Relaxed structures from a DFT study of AlH(acac) adsorbed on Al-terminated θ-CuAl2(001)

They can include metastable forms and reference structures, such as a clean host or a free molecule. Learned potentials proposed many of the starting structures, and made any amorphous part.

A slab (Al65C5Cu24H8O2), relaxed in rev-vdW-DF2 with the first 48 atoms held:
104
Lattice="12.0884 0 0 0 12.0884 0 0 0 25" pbc="T T F"
Al 3.979 0.957 6
Al 10.023 0.957 6
Al 0.957 2.065 6
Al 7.001 2.065 6
Al 5.088 3.979 6
Al 11.132 3.979 6
Al 2.065 5.088 6
Al 8.11 5.088 6
Al 3.979 7.001 6
Al 10.023 7.001 6
Al 0.957 8.11 6
Al 7.001 8.11 6
Al 5.088 10.023 6
Al 11.132 10.023 6
Al 2.065 11.132 6
Al 8.11 11.132 6
Cu 0 0 7.218
Cu 6.044 0 7.218
Cu 3.022 3.022 7.218
Cu 9.066 3.022 7.218
Cu 0 6.044 7.218
Cu 6.044 6.044 7.218
Cu 3.022 9.066 7.218
Cu 9.066 9.066 7.218
Al 2.065 0.957 8.435
Al 8.11 0.957 8.435
Al 5.088 2.065 8.435
Al 11.132 2.065 8.435
Al 0.957 3.979 8.435
Al 7.001 3.979 8.435
Al 3.979 5.088 8.435
Al 10.023 5.088 8.435
Al 2.065 7.001 8.435
Al 8.11 7.001 8.435
Al 5.088 8.11 8.435
Al 11.132 8.11 8.435
Al 0.957 10.023 8.435
Al 7.001 10.023 8.435
Al 3.979 11.132 8.435
Al 10.023 11.132 8.435
Cu 0 0 9.653
Cu 6.044 0 9.653
Cu 3.022 3.022 9.653
Cu 9.066 3.022 9.653
Cu 0 6.044 9.653
Cu 6.044 6.044 9.653
Cu 3.022 9.066 9.653
Cu 9.066 9.066 9.653
Al 3.964 0.941 10.759
Al 9.977 0.946 10.805
Al 0.941 2.081 10.789
Al 11.156 3.97 10.796
Al 2.094 5.077 10.808
Al 8.137 5.115 10.756
Al 3.991 6.961 10.812
Al 10.034 7.013 10.819
Al 0.96 8.105 10.849
Al 6.991 8.115 10.821
Al 5.113 10.009 10.812
Al 11.127 10.011 10.846
Al 2.06 11.121 10.8
Al 8.088 11.151 10.813
Al 6.988 2.088 10.918
Al 5.084 3.971 10.921
Cu 3.019 2.995 12.124
Cu 9.081 3.035 12.09
Cu 6.059 6.011 12.141
Cu 0.042 6.053 12.128
Cu 3.02 9.002 12.124
Cu 9.06 9.087 12.131
Cu 12.026 12.057 12.109
Cu 6.031 0.064 12.179
Al 2.283 6.773 13.048
Al 1.964 0.883 13.068
Al 11.183 2.101 13.065
Al 0.952 3.967 13.126
Al 10.031 5.141 13.062
Al 8.152 6.993 13.102
Al 5.142 8.136 13.108
Al 11.161 8.143 13.126
Al 0.932 9.986 13.121
Al 6.984 10.036 13.136
Al 3.887 11.081 13.051
Al 9.816 11.295 13.058
Al 7.218 4.139 13.226
Al 8.03 1.124 13.421
Al 4.584 1.637 13.397
Al 4.142 4.911 13.474
O 6.925 3.392 14.886
O 4.713 1.938 15.23
C 7.658 2.114 15.234
H 9.556 3.168 15.383
Al 5.203 3.742 15.535
C 5.48 1.061 16.031
C 6.818 1.195 16.039
C 8.911 2.519 15.995
H 4.011 11.598 16.19
H 9.495 1.628 16.272
H 7.376 0.515 16.688
C 4.659 0.124 16.841
H 8.649 3.066 16.918
H 5.165 3.985 17.11
H 5.296 11.545 17.435
H 3.994 0.682 17.521

A slab (Al65C5Cu24H8O2), relaxed in rev-vdW-DF2 with the first 48 atoms held:
104
Lattice="12.0884 0 0 0 12.0884 0 0 0 25" pbc="T T F"
Al 3.979 0.957 6
Al 10.023 0.957 6
Al 0.957 2.065 6
Al 7.001 2.065 6
Al 5.088 3.979 6
Al 11.132 3.979 6
Al 2.065 5.088 6
Al 8.11 5.088 6
Al 3.979 7.001 6
Al 10.023 7.001 6
Al 0.957 8.11 6
Al 7.001 8.11 6
Al 5.088 10.023 6
Al 11.132 10.023 6
Al 2.065 11.132 6
Al 8.11 11.132 6
Cu 0 0 7.218
Cu 6.044 0 7.218
Cu 3.022 3.022 7.218
Cu 9.066 3.022 7.218
Cu 0 6.044 7.218
Cu 6.044 6.044 7.218
Cu 3.022 9.066 7.218
Cu 9.066 9.066 7.218
Al 2.065 0.957 8.435
Al 8.11 0.957 8.435
Al 5.088 2.065 8.435
Al 11.132 2.065 8.435
Al 0.957 3.979 8.435
Al 7.001 3.979 8.435
Al 3.979 5.088 8.435
Al 10.023 5.088 8.435
Al 2.065 7.001 8.435
Al 8.11 7.001 8.435
Al 5.088 8.11 8.435
Al 11.132 8.11 8.435
Al 0.957 10.023 8.435
Al 7.001 10.023 8.435
Al 3.979 11.132 8.435
Al 10.023 11.132 8.435
Cu 0 0 9.653
Cu 6.044 0 9.653
Cu 3.022 3.022 9.653
Cu 9.066 3.022 9.653
Cu 0 6.044 9.653
Cu 6.044 6.044 9.653
Cu 3.022 9.066 9.653
Cu 9.066 9.066 9.653
Al 3.946 0.914 10.749
Al 10.011 0.934 10.776
Al 0.915 2.083 10.787
Al 11.139 3.985 10.809
Al 2.061 5.134 10.808
Al 8.102 5.105 10.814
Al 3.987 7.004 10.831
Al 9.994 7.005 10.824
Al 0.942 8.133 10.804
Al 6.988 8.104 10.798
Al 5.116 10.009 10.833
Al 11.134 10.029 10.826
Al 2.062 11.13 10.804
Al 7.011 2.053 10.903
Al 5.112 3.94 10.86
Al 8.094 11.152 10.889
Cu 2.92 3.085 12.079
Cu 9.108 3.09 12.075
Cu 12.067 6.066 12.113
Cu 3.046 9.069 12.12
Cu 9.082 9.093 12.137
Cu 0.018 12.077 12.104
Cu 6.072 0.023 12.232
Cu 6.034 5.987 12.159
Al 2.058 0.951 13.047
Al 4.744 1.997 13.122
Al 11.138 2.042 13.118
Al 7.026 3.905 13.113
Al 0.841 3.96 13.098
Al 3.846 5.196 13.053
Al 9.96 5.195 13.081
Al 8.073 7.026 13.141
Al 2.016 7.05 13.146
Al 5.175 8.162 13.081
Al 11.176 8.155 13.104
Al 0.953 9.995 13.105
Al 3.896 11.153 13.11
Al 10.005 11.207 13.093
Al 8.358 1.121 13.198
Al 7.081 9.933 13.253
Al 6.327 12.075 14.687
O 7.427 1.473 14.798
C 6.765 2.804 14.928
H 7.173 10.651 15.003
C 5.285 2.612 15.224
H 4.757 3.573 15.306
H 8.538 3.657 15.849
C 4.698 1.581 15.977
O 5.222 0.372 16.051
C 7.469 3.525 16.074
H 7.026 4.522 16.226
H 2.705 0.919 16.383
H 2.905 2.709 16.413
C 3.377 1.748 16.656
H 7.373 2.95 17.012
H 3.532 1.694 17.747

A slab (Al65C5Cu24H8O2), relaxed in rev-vdW-DF2 with the first 48 atoms held:
104
Lattice="12.0884 0 0 0 12.0884 0 0 0 25" pbc="T T F"
Al 3.979 0.957 6
Al 10.023 0.957 6
Al 0.957 2.065 6
Al 7.001 2.065 6
Al 5.088 3.979 6
Al 11.132 3.979 6
Al 2.065 5.088 6
Al 8.11 5.088 6
Al 3.979 7.001 6
Al 10.023 7.001 6
Al 0.957 8.11 6
Al 7.001 8.11 6
Al 5.088 10.023 6
Al 11.132 10.023 6
Al 2.065 11.132 6
Al 8.11 11.132 6
Cu 0 0 7.218
Cu 6.044 0 7.218
Cu 3.022 3.022 7.218
Cu 9.066 3.022 7.218
Cu 0 6.044 7.218
Cu 6.044 6.044 7.218
Cu 3.022 9.066 7.218
Cu 9.066 9.066 7.218
Al 2.065 0.957 8.435
Al 8.11 0.957 8.435
Al 5.088 2.065 8.435
Al 11.132 2.065 8.435
Al 0.957 3.979 8.435
Al 7.001 3.979 8.435
Al 3.979 5.088 8.435
Al 10.023 5.088 8.435
Al 2.065 7.001 8.435
Al 8.11 7.001 8.435
Al 5.088 8.11 8.435
Al 11.132 8.11 8.435
Al 0.957 10.023 8.435
Al 7.001 10.023 8.435
Al 3.979 11.132 8.435
Al 10.023 11.132 8.435
Cu 0 0 9.653
Cu 6.044 0 9.653
Cu 3.022 3.022 9.653
Cu 9.066 3.022 9.653
Cu 0 6.044 9.653
Cu 6.044 6.044 9.653
Cu 3.022 9.066 9.653
Cu 9.066 9.066 9.653
Al 3.968 0.942 10.811
Al 10.025 0.956 10.787
Al 0.917 2.084 10.815
Al 5.099 3.962 10.82
Al 2.053 5.103 10.814
Al 8.11 5.088 10.836
Al 3.944 6.987 10.812
Al 0.918 8.147 10.773
Al 6.977 8.129 10.765
Al 5.103 10.035 10.801
Al 2.061 11.143 10.812
Al 8.148 11.145 10.765
Al 7.02 2.059 10.876
Al 11.101 3.994 10.861
Al 10.003 6.974 10.854
Al 11.092 10.033 10.887
Cu 6.096 0.014 12.139
Cu 3 3.017 12.115
Cu 6.002 6.049 12.128
Cu 12.057 6.054 12.122
Cu 9.059 9.005 12.075
Cu 3.034 9.088 12.11
Cu 9.046 2.995 12.172
Cu 12.02 12.068 12.174
Al 5.128 8.228 13.022
Al 0.935 9.963 13.029
Al 8.427 0.66 13.054
Al 2.068 0.921 13.093
Al 5.087 2.086 13.114
Al 11.165 2.112 13.122
Al 6.927 3.95 13.122
Al 0.929 3.974 13.116
Al 3.872 5.141 13.088
Al 9.877 5.165 13.115
Al 2.034 7.031 13.113
Al 7.061 10.056 13.103
Al 3.971 11.191 13.098
Al 11.182 8.089 13.184
Al 7.798 7.229 13.282
Al 10.163 10.72 13.556
O 10.628 8.098 14.962
O 8.021 7.394 15.163
C 10.233 9.491 15.345
Al 9.683 6.568 15.373
C 7.863 8.616 15.847
H 5.718 8.532 15.904
C 8.866 9.524 15.907
H 0.184 9.989 15.9
C 11.266 9.99 16.348
H 8.645 10.427 16.485
C 6.571 8.7 16.585
H 11.033 11.021 16.658
H 9.892 6.042 16.859
H 6.45 9.68 17.065
H 11.29 9.351 17.248
H 6.527 7.915 17.359

A slab (Al65C5Cu24H8O2), relaxed in rev-vdW-DF2 with the first 48 atoms held:
104
Lattice="12.0884 0 0 0 12.0884 0 0 0 25" pbc="T T F"
Al 3.979 0.957 6
Al 10.023 0.957 6
Al 0.957 2.065 6
Al 7.001 2.065 6
Al 5.088 3.979 6
Al 11.132 3.979 6
Al 2.065 5.088 6
Al 8.11 5.088 6
Al 3.979 7.001 6
Al 10.023 7.001 6
Al 0.957 8.11 6
Al 7.001 8.11 6
Al 5.088 10.023 6
Al 11.132 10.023 6
Al 2.065 11.132 6
Al 8.11 11.132 6
Cu 0 0 7.218
Cu 6.044 0 7.218
Cu 3.022 3.022 7.218
Cu 9.066 3.022 7.218
Cu 0 6.044 7.218
Cu 6.044 6.044 7.218
Cu 3.022 9.066 7.218
Cu 9.066 9.066 7.218
Al 2.065 0.957 8.435
Al 8.11 0.957 8.435
Al 5.088 2.065 8.435
Al 11.132 2.065 8.435
Al 0.957 3.979 8.435
Al 7.001 3.979 8.435
Al 3.979 5.088 8.435
Al 10.023 5.088 8.435
Al 2.065 7.001 8.435
Al 8.11 7.001 8.435
Al 5.088 8.11 8.435
Al 11.132 8.11 8.435
Al 0.957 10.023 8.435
Al 7.001 10.023 8.435
Al 3.979 11.132 8.435
Al 10.023 11.132 8.435
Cu 0 0 9.653
Cu 6.044 0 9.653
Cu 3.022 3.022 9.653
Cu 9.066 3.022 9.653
Cu 0 6.044 9.653
Cu 6.044 6.044 9.653
Cu 3.022 9.066 9.653
Cu 9.066 9.066 9.653
Al 0.92 8.146 10.714
Al 10.008 0.946 10.803
Al 0.953 2.078 10.831
Al 6.977 2.077 10.793
Al 11.14 3.973 10.814
Al 2.087 5.129 10.847
Al 8.092 5.109 10.814
Al 9.996 6.986 10.816
Al 6.99 8.088 10.813
Al 5.117 9.979 10.786
Al 11.116 10.023 10.825
Al 8.132 11.119 10.837
Al 2.118 11.167 10.761
Al 4.024 0.988 10.865
Al 5.054 3.973 10.906
Al 3.981 7.027 10.905
Cu 9.082 3.039 12.085
Cu 12.079 6.029 12.13
Cu 3.052 9.105 12.077
Cu 9.063 9.057 12.136
Cu 6.115 12 12.08
Cu 12.071 12.082 12.106
Cu 3.008 3.052 12.228
Cu 5.958 6.038 12.173
Al 2.11 0.762 13.05
Al 0.931 10.018 13.037
Al 8.139 0.982 13.118
Al 11.099 2.043 13.127
Al 0.827 3.903 13.121
Al 6.997 3.913 13.063
Al 9.927 5.155 13.082
Al 1.788 7.3 13.129
Al 11.146 8.143 13.091
Al 6.897 9.843 13.074
Al 4.071 11.103 13.122
Al 9.965 11.188 13.104
Al 8.044 7.005 13.164
Al 5.314 1.829 13.268
Al 3.895 5.181 13.273
Al 5 8.069 13.436
O 2.91 6.475 14.304
Al 3.409 2.714 14.729
O 4.231 4.377 14.935
C 3.923 7.315 15.06
H 2.594 9.047 15.242
C 3.159 8.347 15.879
C 4.816 5.105 15.966
C 4.707 6.445 15.975
H 2.573 2.394 16.053
H 6.352 3.683 16.431
H 3.867 8.946 16.471
H 2.456 7.854 16.574
H 5.243 6.977 16.764
C 5.569 4.27 16.944
H 4.898 3.551 17.443
H 6.04 4.895 17.712

A slab (Al65C5Cu24H8O2), relaxed in rev-vdW-DF2 with the first 48 atoms held:
104
Lattice="12.0884 0 0 0 12.0884 0 0 0 25" pbc="T T F"
Al 3.979 0.957 6
Al 10.023 0.957 6
Al 0.957 2.065 6
Al 7.001 2.065 6
Al 5.088 3.979 6
Al 11.132 3.979 6
Al 2.065 5.088 6
Al 8.11 5.088 6
Al 3.979 7.001 6
Al 10.023 7.001 6
Al 0.957 8.11 6
Al 7.001 8.11 6
Al 5.088 10.023 6
Al 11.132 10.023 6
Al 2.065 11.132 6
Al 8.11 11.132 6
Cu 0 0 7.218
Cu 6.044 0 7.218
Cu 3.022 3.022 7.218
Cu 9.066 3.022 7.218
Cu 0 6.044 7.218
Cu 6.044 6.044 7.218
Cu 3.022 9.066 7.218
Cu 9.066 9.066 7.218
Al 2.065 0.957 8.435
Al 8.11 0.957 8.435
Al 5.088 2.065 8.435
Al 11.132 2.065 8.435
Al 0.957 3.979 8.435
Al 7.001 3.979 8.435
Al 3.979 5.088 8.435
Al 10.023 5.088 8.435
Al 2.065 7.001 8.435
Al 8.11 7.001 8.435
Al 5.088 8.11 8.435
Al 11.132 8.11 8.435
Al 0.957 10.023 8.435
Al 7.001 10.023 8.435
Al 3.979 11.132 8.435
Al 10.023 11.132 8.435
Cu 0 0 9.653
Cu 6.044 0 9.653
Cu 3.022 3.022 9.653
Cu 9.066 3.022 9.653
Cu 0 6.044 9.653
Cu 6.044 6.044 9.653
Cu 3.022 9.066 9.653
Cu 9.066 9.066 9.653
Al 3.971 0.945 10.815
Al 9.999 0.924 10.788
Al 6.965 2.049 10.804
Al 0.944 2.075 10.801
Al 5.078 3.958 10.802
Al 11.151 3.954 10.78
Al 2.049 5.096 10.85
Al 8.117 5.137 10.793
Al 3.961 6.97 10.796
Al 0.952 8.12 10.848
Al 7.025 8.091 10.812
Al 5.128 9.985 10.816
Al 11.165 10.018 10.783
Al 2.083 11.144 10.787
Al 8.122 11.121 10.82
Al 10.031 7.021 10.941
Cu 0.006 0.037 12.078
Cu 2.997 3.023 12.128
Cu 9.01 2.956 12.088
Cu 6.054 6.019 12.115
Cu 3.063 9.068 12.105
Cu 9.087 9.056 12.148
Cu 6.042 12.058 12.129
Cu 12.057 6.073 12.264
Al 9.817 5.03 12.925
Al 6.872 3.843 12.989
Al 2.086 0.931 13.092
Al 8.145 0.864 13.102
Al 11.059 2.025 13.118
Al 0.855 3.838 13.075
Al 3.966 5.085 13.111
Al 2.176 6.992 13.112
Al 5.091 8.088 13.106
Al 6.972 9.987 13.101
Al 1.077 10.158 13.123
Al 3.944 11.166 13.09
Al 10.057 11.152 13.103
Al 5.034 2.014 13.155
Al 11.251 8.402 13.158
Al 7.824 7.265 13.348
O 9.816 5.577 14.685
Al 11.633 6.027 14.765
O 11.251 7.828 14.968
C 8.657 6.447 15.111
H 7.357 4.697 15.289
C 7.712 5.55 15.893
C 10.282 8.229 15.9
H 0.325 5.465 16.029
C 9.106 7.582 15.951
H 10.975 10.242 16.117
H 6.822 6.115 16.213
H 8.373 7.94 16.679
C 10.717 9.372 16.747
H 8.215 5.138 16.785
H 11.624 9.11 17.317
H 9.926 9.667 17.449
